Relaxed structures: Pm-3m ScPd3(110) on P-4m2 AlInP2(100) [zincblende (110)]

3 cells of ScPd3(110) on 3 of AlInP2(100), with [1-11] along [011]; the film is strained by +1.4% and +0.9% in the plane and −0.7% along its normal. The learned potential PET-MAD placed the film on the substrate, for up to three pairs of terminations. DFT then relaxed up to 6 Å on each side of the interface, with the rest of the substrate held and the rest of the film rigid, and the same atoms of each slab alone.

The interface (15 Al, 15 In, 30 P, 45 Pd and 15 Sc atoms), relaxed in r2SCAN+rVV10:
120
Lattice="3.9996 5.688 0 -7.9992 5.688 0 0 0 46.08" pbc="T T F"
P -2.005 3.938 7.086
P 1.995 3.938 7.086
P -2.005 9.625 7.086
In -4.005 5.266 7.668
In -0.006 5.266 7.668
In -4.005 10.954 7.668
P 0 1.528 9.224
Al -1.999 2.82 9.175
P -4 7.216 9.224
P 0 7.216 9.224
Al -5.999 8.508 9.175
Al -1.999 8.508 9.175
P -1.998 4.105 11.217
P 2.001 4.105 11.217
P -1.999 9.793 11.217
In -3.997 5.67 11.264
In 0.002 5.67 11.264
In -3.997 11.358 11.264
P 0 1.55 13.232
Al -2 2.844 13.232
Al 2 2.844 13.232
P -4 7.238 13.232
P 0 7.238 13.232
Al -2 8.532 13.232
In 0 0 15.232
P -2 4.138 15.232
P 2 4.138 15.232
In -4 5.688 15.232
In 0 5.688 15.232
P -2 9.826 15.232
P 0 1.55 17.232
Al -2 2.844 17.232
Al 2 2.844 17.232
P -4 7.238 17.232
P 0 7.238 17.232
Al -2 8.532 17.232
In 0 0 19.232
P -2 4.138 19.232
P 2 4.138 19.232
In -4 5.688 19.232
In 0 5.688 19.232
P -2 9.826 19.232
P 0.012 7.272 21.205
Al -6.02 8.488 21.172
Al -2.012 8.51 21.206
P -0.027 1.516 21.295
Al -1.994 2.873 21.252
P -4.015 7.206 21.283
P 1.92 4.14 23.091
P -1.971 4.219 23.233
In -0.004 5.783 23.245
P -2.006 9.765 23.199
In -4.014 11.285 23.292
In -4.046 5.678 23.351
Al 1.809 2.699 24.925
P 0.178 7.536 25.121
Al -1.987 8.484 25.224
P -4.072 7.322 25.442
Al -1.978 3.618 25.553
P 0.308 0.7 25.739
Pd 1.989 6.853 26.388
Pd -3.487 5.378 26.609
Pd -0.805 6.013 26.574
Pd 0.229 2.836 26.686
Pd -6.24 4.711 26.691
Pd -4.794 9.38 26.67
Pd -2.765 7.826 27.843
Sc -0.178 8.618 27.948
Sc -5.52 7.006 28.027
Pd -0.192 0.236 28.141
Pd -1.683 3.965 28.107
Sc 1.111 4.958 28.181
Pd -2.209 1.607 29.395
Pd -6.19 4.448 29.408
Pd -3.598 5.477 29.39
Pd -0.926 6.368 29.4
Pd -4.859 9.224 29.432
Pd 0.434 2.627 29.451
Pd -4.205 3.057 30.745
Pd 1.107 4.966 30.834
Pd -5.568 6.847 30.781
Sc -2.883 7.798 30.793
Sc -0.208 0.215 30.879
Sc -1.581 4.019 30.869
Pd -2.227 1.64 32.186
Pd 0.439 2.588 32.186
Pd -6.226 4.484 32.186
Pd -3.56 5.432 32.186
Pd -0.894 6.38 32.186
Pd -4.893 9.224 32.186
Pd -0.227 0.218 33.579
Sc -4.227 3.062 33.579
Pd -1.56 4.01 33.579
Sc 1.106 4.958 33.579
Sc -5.56 6.854 33.579
Pd -2.893 7.802 33.579
Pd -2.221 1.643 34.96
Pd 0.438 2.588 34.961
Pd -6.228 4.484 34.961
Pd -3.555 5.435 34.96
Pd -0.895 6.38 34.961
Pd -4.888 9.227 34.96
Sc -0.226 0.218 36.329
Pd -4.226 3.063 36.341
Sc -1.559 4.01 36.329
Pd 1.107 4.96 36.341
Pd -5.559 6.856 36.341
Sc -2.892 7.802 36.329
Pd -2.238 1.638 37.801
Pd 0.454 2.596 37.805
Pd -6.212 4.492 37.805
Pd -3.572 5.43 37.801
Pd -0.88 6.388 37.805
Pd -4.905 9.222 37.801
Sc -4.222 3.067 38.923
Sc 1.111 4.963 38.923
Sc -5.555 6.859 38.923
Pd -0.226 0.221 38.995
Pd -1.559 4.013 38.995
Pd -2.892 7.805 38.995

The strained slab of Pm-3m ScPd3(110) alone (45 Pd and 15 Sc atoms), relaxed in r2SCAN+rVV10:
60
Lattice="3.9996 5.688 0 -7.9992 5.688 0 0 0 25.6" pbc="T T F"
Pd -2.27 1.624 6.678
Pd 0.438 2.59 6.678
Pd -6.228 4.487 6.678
Pd -3.604 5.417 6.678
Pd -0.895 6.384 6.678
Pd -4.937 9.209 6.678
Sc -4.249 3.056 7.947
Sc 1.084 4.952 7.947
Sc -5.582 6.848 7.947
Pd -0.249 0.212 7.974
Pd -1.582 4.004 7.972
Pd -2.916 7.796 7.973
Pd -2.249 1.636 9.355
Pd 0.417 2.581 9.356
Pd -6.249 4.477 9.356
Pd -3.582 5.428 9.355
Pd -0.916 6.373 9.355
Pd -4.915 9.22 9.356
Sc -0.249 0.212 10.716
Pd -4.249 3.056 10.74
Sc -1.583 4.004 10.716
Pd 1.084 4.953 10.74
Pd -5.582 6.848 10.74
Sc -2.916 7.796 10.716
Pd -2.25 1.634 12.108
Pd 0.416 2.582 12.108
Pd -6.25 4.478 12.108
Pd -3.583 5.426 12.108
Pd -0.917 6.374 12.108
Pd -4.916 9.218 12.108
Pd -0.25 0.212 13.501
Sc -4.25 3.056 13.501
Pd -1.583 4.004 13.501
Sc 1.083 4.952 13.501
Sc -5.583 6.848 13.501
Pd -2.917 7.796 13.501
Pd -2.244 1.638 14.882
Pd 0.415 2.583 14.883
Pd -6.251 4.479 14.883
Pd -3.578 5.43 14.882
Pd -0.918 6.375 14.883
Pd -4.911 9.222 14.882
Sc -0.249 0.213 16.251
Pd -4.249 3.058 16.263
Sc -1.582 4.005 16.251
Pd 1.084 4.954 16.263
Pd -5.582 6.85 16.263
Sc -2.915 7.797 16.251
Pd -2.261 1.633 17.723
Pd 0.431 2.59 17.727
Pd -6.235 4.486 17.727
Pd -3.594 5.425 17.723
Pd -0.903 6.382 17.727
Pd -4.928 9.216 17.723
Sc -4.245 3.062 18.846
Sc 1.088 4.958 18.846
Sc -5.578 6.854 18.846
Pd -0.249 0.216 18.917
Pd -1.582 4.008 18.917
Pd -2.915 7.8 18.917

The interface (15 Al, 15 In, 30 P, 45 Pd and 15 Sc atoms), relaxed in r2SCAN+rVV10:
120
Lattice="3.9996 5.688 0 -7.9992 5.688 0 0 0 46.08" pbc="T T F"
P -0.003 1.447 6.903
P -4.002 7.135 6.903
P -0.003 7.135 6.903
Al -2.002 2.474 7.577
Al -6.002 8.162 7.577
Al -2.002 8.162 7.577
In 0.002 0.021 9.028
In -3.998 5.709 9.028
In 0.002 5.709 9.028
P -2 4.163 9.195
P 2 4.163 9.195
P -2 9.851 9.195
P 0.001 1.526 11.115
P -3.999 7.214 11.115
P 0.001 7.214 11.115
Al -1.999 2.829 11.172
Al -5.998 8.517 11.172
Al -1.998 8.517 11.172
In 0 0 13.144
P -2 4.138 13.144
P 2 4.138 13.144
In -4 5.688 13.144
In 0 5.688 13.144
P -2 9.826 13.144
P 0 1.55 15.144
Al -2 2.844 15.144
Al 2 2.844 15.144
P -4 7.238 15.144
P 0 7.238 15.144
Al -2 8.532 15.144
In 0 0 17.144
P -2 4.138 17.144
P 2 4.138 17.144
In -4 5.688 17.144
In 0 5.688 17.144
P -2 9.826 17.144
P 0 1.55 19.143
Al -2 2.844 19.143
Al 2 2.844 19.143
P -4 7.238 19.143
P 0 7.238 19.143
Al -2 8.532 19.143
P -2.012 4.226 21.066
In 3.945 5.646 21.098
In -4.075 5.665 21.14
P -2.068 9.785 21.146
P 1.96 4.103 21.2
In 0.015 5.728 21.191
P -0.127 1.627 22.991
Al -2.039 3.048 23.097
P 0.007 7.375 23.133
Al -2.128 8.426 23.105
P -4.113 7.062 23.237
Al -6.05 8.45 23.2
P -1.811 4.5 25.002
In -0.094 0.277 25.064
P -2.516 9.563 25.152
In -4.274 5.645 25.474
P 1.761 3.329 25.561
In 0.175 6.679 25.56
Pd -4.155 8.291 26.45
Pd -0.185 4.157 26.662
Pd -2.871 3.55 26.822
Pd 2.231 5.335 26.873
Pd -6.44 6.894 26.857
Pd -1.448 8.469 26.889
Pd -4.814 5.122 28.2
Sc -2.201 6.055 28.199
Pd 0.415 6.949 28.248
Sc -0.918 2.142 28.271
Sc -3.463 9.984 28.331
Pd 1.786 3.25 28.46
Pd -4.179 7.478 29.516
Pd -2.884 3.664 29.603
Pd -0.26 4.622 29.573
Pd 2.455 5.604 29.643
Pd -6.849 6.528 29.623
Pd -1.544 8.438 29.62
Pd -0.877 2.261 31
Sc -4.858 5.111 31.021
Pd -2.219 6.052 30.953
Sc 0.438 6.998 31.033
Pd -3.545 9.833 31.003
Sc 1.78 3.215 31.083
Pd -2.882 3.682 32.384
Pd -0.215 4.63 32.384
Pd 2.451 5.578 32.384
Pd -6.881 6.526 32.384
Pd -4.215 7.474 32.384
Pd -1.549 8.422 32.384
Sc -0.882 2.26 33.777
Pd 1.784 3.208 33.777
Pd -4.882 5.104 33.777
Sc -2.215 6.052 33.777
Pd 0.451 7 33.777
Sc -3.548 9.844 33.777
Pd -2.883 3.683 35.159
Pd -0.21 4.634 35.158
Pd 2.45 5.579 35.159
Pd -6.876 6.529 35.158
Pd -4.216 7.475 35.159
Pd -1.543 8.425 35.158
Pd -0.881 2.262 36.539
Sc 1.786 3.209 36.527
Sc -4.88 5.105 36.527
Pd -2.214 6.054 36.539
Sc 0.453 7.001 36.527
Pd -3.548 9.846 36.539
Pd -2.868 3.69 38.003
Pd -0.227 4.628 37.999
Pd 2.465 5.586 38.003
Pd -6.893 6.524 37.999
Pd -4.201 7.482 38.003
Pd -1.56 8.42 37.999
Sc -0.877 2.266 39.121
Sc -2.211 6.058 39.121
Sc -3.544 9.85 39.121
Pd 1.786 3.212 39.193
Pd -4.88 5.108 39.193
Pd 0.452 7.004 39.193

The interface (15 Al, 15 In, 30 P, 45 Pd and 15 Sc atoms), relaxed in r2SCAN+rVV10:
120
Lattice="3.9996 5.688 0 -7.9992 5.688 0 0 0 46.08" pbc="T T F"
P -2.005 3.938 6.799
P 1.995 3.938 6.799
P -2.005 9.625 6.799
In -4.005 5.266 7.382
In -0.006 5.266 7.382
In -4.005 10.954 7.382
P 0 1.528 8.937
Al -1.999 2.82 8.888
P -4 7.216 8.937
P 0 7.216 8.937
Al -5.999 8.508 8.888
Al -1.999 8.508 8.888
P -1.998 4.105 10.93
P 2.001 4.105 10.93
P -1.999 9.793 10.93
In -3.997 5.67 10.978
In 0.002 5.67 10.978
In -3.997 11.358 10.978
P 0 1.55 12.946
Al -2 2.844 12.946
Al 2 2.844 12.946
P -4 7.238 12.946
P 0 7.238 12.946
Al -2 8.532 12.946
In 0 0 14.945
P -2 4.138 14.945
P 2 4.138 14.945
In -4 5.688 14.945
In 0 5.688 14.945
P -2 9.826 14.945
P 0 1.55 16.945
Al -2 2.844 16.945
Al 2 2.844 16.945
P -4 7.238 16.945
P 0 7.238 16.945
Al -2 8.532 16.945
In 0 0 18.945
P -2 4.138 18.945
P 2 4.138 18.945
In -4 5.688 18.945
In 0 5.688 18.945
P -2 9.826 18.945
P 0.012 1.653 20.844
Al -1.946 8.427 20.832
Al -2.06 2.795 20.854
P 0.011 7.117 21.039
Al 2.019 2.931 21.071
P -4 7.239 21.062
P -5.964 4.266 22.582
In 3.938 5.693 22.708
P -2.045 4.115 22.767
P 1.959 4.216 23.183
In -3.97 5.743 23.186
In -0.14 5.789 23.316
Al -1.558 2.64 24.47
Al -1.915 8.857 24.579
P 0.47 1.468 24.723
Pd 0.468 3.678 25.493
Al 2.893 4.142 25.645
Pd -1.1 6.895 25.612
Pd -6.848 5.129 25.699
P -3.661 6.244 25.741
P -3.051 2.188 26.177
Pd -4.497 3.947 26.699
Pd -5.58 7.541 26.703
Pd 1.029 5.728 27.049
Sc -1.715 4.665 27.085
Sc -0.414 1.151 27.172
Sc -3.009 8.472 27.253
Pd 0.373 3.368 28.344
Pd 3 4.287 28.292
Pd -2.429 2.439 28.45
Pd -6.376 5.263 28.404
Pd -3.732 6.112 28.351
Pd -1.046 7.113 28.41
Pd -0.405 0.966 29.779
Pd -1.702 4.759 29.752
Sc -5.723 7.597 29.801
Pd -3.067 8.542 29.813
Sc -4.429 3.836 29.864
Sc 0.96 5.679 29.878
Pd 0.273 3.319 31.144
Pd 2.936 4.276 31.141
Pd -3.729 6.173 31.137
Pd -2.406 2.399 31.173
Pd -6.405 5.24 31.164
Pd -1.053 7.119 31.162
Sc -0.383 0.969 32.55
Pd -4.382 3.813 32.55
Sc -1.716 4.761 32.55
Pd 0.95 5.709 32.55
Pd -5.716 7.605 32.55
Sc -3.049 8.553 32.55
Pd -2.383 2.391 33.943
Pd 0.284 3.339 33.943
Pd 2.95 4.287 33.943
Pd -6.382 5.235 33.943
Pd -3.716 6.183 33.943
Pd -1.049 7.131 33.943
Pd -0.404 0.961 35.324
Sc -4.382 3.815 35.318
Pd -1.737 4.753 35.324
Sc 0.951 5.711 35.318
Sc -5.715 7.607 35.318
Pd -3.071 8.545 35.324
Pd 0.284 3.338 36.664
Pd -6.382 5.234 36.664
Pd -1.049 7.13 36.664
Pd -2.368 2.395 36.764
Pd 2.965 4.291 36.764
Pd -3.701 6.187 36.764
Pd -4.357 3.822 38
Pd 0.976 5.718 38
Pd -5.69 7.614 38
Sc -0.364 0.98 38.059
Sc -1.697 4.772 38.059
Sc -3.03 8.564 38.059
Pd 0.302 3.348 39.297
Pd -6.364 5.244 39.297
Pd -1.031 7.14 39.297

The strained slab of Pm-3m ScPd3(110) alone (45 Pd and 15 Sc atoms), relaxed in r2SCAN+rVV10:
60
Lattice="3.9996 5.688 0 -7.9992 5.688 0 0 0 26.88" pbc="T T F"
Pd 0.226 3.327 6.686
Pd -6.443 5.22 6.686
Pd -1.108 7.118 6.686
Sc -0.405 0.976 7.947
Sc -1.737 4.767 7.947
Sc -3.07 8.558 7.947
Pd -4.389 3.817 7.958
Pd 0.945 5.713 7.958
Pd -5.722 7.607 7.958
Pd -2.379 2.403 9.209
Pd 2.954 4.298 9.208
Pd -3.712 6.195 9.21
Pd 0.285 3.348 9.304
Pd -6.381 5.244 9.304
Pd -1.048 7.14 9.304
Pd -0.41 0.968 10.656
Sc -4.399 3.815 10.683
Pd -1.743 4.761 10.656
Sc 0.935 5.71 10.683
Sc -5.732 7.607 10.682
Pd -3.076 8.553 10.656
Pd -2.398 2.394 12.042
Pd 2.935 4.29 12.042
Pd -3.731 6.186 12.042
Pd 0.259 3.341 12.057
Pd -6.407 5.237 12.057
Pd -1.074 7.133 12.057
Sc -0.404 0.971 13.43
Pd -4.403 3.815 13.43
Sc -1.737 4.763 13.43
Pd 0.929 5.711 13.43
Pd -5.737 7.607 13.43
Sc -3.07 8.555 13.43
Pd -2.404 2.393 14.823
Pd 0.263 3.341 14.823
Pd 2.929 4.289 14.823
Pd -6.403 5.237 14.823
Pd -3.737 6.185 14.823
Pd -1.07 7.133 14.823
Pd -0.425 0.963 16.203
Sc -4.403 3.817 16.197
Pd -1.758 4.755 16.203
Sc 0.93 5.713 16.197
Sc -5.736 7.609 16.197
Pd -3.091 8.547 16.203
Pd 0.263 3.341 17.543
Pd -6.403 5.237 17.543
Pd -1.07 7.133 17.543
Pd -2.388 2.397 17.643
Pd 2.944 4.293 17.643
Pd -3.722 6.189 17.643
Sc -0.385 0.982 18.938
Pd -4.378 3.824 18.879
Sc -1.718 4.774 18.938
Pd 0.955 5.72 18.879
Pd -5.711 7.616 18.879
Sc -3.051 8.566 18.938
Pd 0.281 3.35 20.176
Pd -6.385 5.246 20.176
Pd -1.052 7.142 20.176
